Relaxed crystal structures

Mg2Ni21B6 (Fm-3m), relaxed in r2SCAN:
{"group": "Fm-3m", "cell": {"a": 10.421}, "sites": [["Ni", "4a", 0, 0, 0], ["Ni", "32f", 0.385, 0.385, 0.385], ["Ni", "48h", 0, 0.1688, 0.1688], ["B", "24e", 0.273, 0, 0], ["Mg", "8c", 0.25, 0.25, 0.25]]}

Ni20Zn2GaB6 (Fm-3m), relaxed in r2SCAN:
{"group": "Fm-3m", "cell": {"a": 10.397}, "sites": [["Ga", "4a", 0, 0, 0], ["Ni", "32f", 0.383, 0.383, 0.383], ["Ni", "48h", 0, 0.1688, 0.1688], ["B", "24e", 0.2762, 0, 0], ["Zn", "8c", 0.25, 0.25, 0.25]]}

Mg3Ni20As6 (Fm-3m), relaxed in r2SCAN:
{"group": "Fm-3m", "cell": {"a": 11.342}, "sites": [["Mg", "4a", 0, 0, 0], ["Ni", "32f", 0.3809, 0.3809, 0.3809], ["Ni", "48h", 0, 0.1772, 0.1772], ["As", "24e", 0.2653, 0, 0], ["Mg", "8c", 0.25, 0.25, 0.25]]}

Ca3Ni20Ge6 (Fm-3m), relaxed in r2SCAN:
{"group": "Fm-3m", "cell": {"a": 11.542}, "sites": [["Ca", "4a", 0, 0, 0], ["Ni", "32f", 0.3847, 0.3847, 0.3847], ["Ni", "48h", 0, 0.1789, 0.1789], ["Ge", "24e", 0.2658, 0, 0], ["Ca", "8c", 0.25, 0.25, 0.25]]}

Ca3Ni20As6 (Fm-3m), relaxed in r2SCAN:
{"group": "Fm-3m", "cell": {"a": 11.53}, "sites": [["Ca", "4a", 0, 0, 0], ["Ni", "32f", 0.3861, 0.3861, 0.3861], ["Ni", "48h", 0, 0.1791, 0.1791], ["As", "24e", 0.262, 0, 0], ["Ca", "8c", 0.25, 0.25, 0.25]]}

Co8Ni13B6Sb2 (Fm-3m), relaxed in r2SCAN:
{"group": "Fm-3m", "cell": {"a": 10.474}, "sites": [["Ni", "4a", 0, 0, 0], ["Co", "32f", 0.3838, 0.3838, 0.3838], ["Ni", "48h", 0, 0.168, 0.168], ["B", "24e", 0.279, 0, 0], ["Sb", "8c", 0.25, 0.25, 0.25]]}

VNi20Sn2B6 (Fm-3m), relaxed in r2SCAN:
{"group": "Fm-3m", "cell": {"a": 10.508}, "sites": [["V", "4a", 0, 0, 0], ["Ni", "32f", 0.3853, 0.3853, 0.3853], ["Ni", "48h", 0, 0.1684, 0.1684], ["B", "24e", 0.2719, 0, 0], ["Sn", "8c", 0.25, 0.25, 0.25]]}

VNi20Al2B6 (Fm-3m), relaxed in r2SCAN:
{"group": "Fm-3m", "cell": {"a": 10.378}, "sites": [["V", "4a", 0, 0, 0], ["Ni", "32f", 0.3825, 0.3825, 0.3825], ["Ni", "48h", 0, 0.169, 0.169], ["B", "24e", 0.2728, 0, 0], ["Al", "8c", 0.25, 0.25, 0.25]]}

MoNi20Zn2B6 (F-43m), relaxed in r2SCAN:
{"group": "F-43m", "cell": {"a": 10.404}, "sites": [["Zn", "4a", 0, 0, 0], ["Mo", "4c", 0.25, 0.25, 0.25], ["Zn", "4d", 0.75, 0.75, 0.75], ["Ni", "16e", 0.3822, 0.3822, 0.3822], ["Ni", "16e", 0.6166, 0.6166, 0.6166], ["Ni", "48h", 0.1701, 0.1701, 0.0016], ["B", "24f", 0.2722, 0, 0]]}

MoNi20Zn2B6 (Imm2), relaxed in r2SCAN:
{"group": "Imm2", "cell": {"a": 7.448, "b": 10.38, "c": 7.367}, "sites": [["Ni", "2a", 0, 0, 0], ["Mo", "2a", 0, 0, 0.3368], ["Ni", "2a", 0, 0, 0.6604], ["Ni", "4c", 0.3394, 0, 0.0018], ["Ni", "8e", 0.1684, 0.1683, 0.1716], ["Ni", "8e", 0.1693, 0.1687, 0.8336], ["Ni", "4d", 0, 0.3803, 0.7719], ["Ni", "4d", 0, 0.3832, 0.2364], ["Ni", "8e", 0.2326, 0.3828, 0.0055], ["B", "4c", 0.2934, 0, 0.2768], ["B", "4c", 0.274, 0, 0.7306], ["B", "4d", 0, 0.2707, 0.0036], ["Zn", "4d", 0, 0.2523, 0.5044]]}

VNi20Al2B6 (F-43m), relaxed in r2SCAN:
{"group": "F-43m", "cell": {"a": 10.372}, "sites": [["Al", "4a", 0, 0, 0], ["V", "4c", 0.25, 0.25, 0.25], ["Al", "4d", 0.75, 0.75, 0.75], ["Ni", "16e", 0.3803, 0.3803, 0.3803], ["Ni", "16e", 0.6168, 0.6168, 0.6168], ["Ni", "48h", 0.1699, 0.1699, 0.001], ["B", "24f", 0.2722, 0, 0]]}
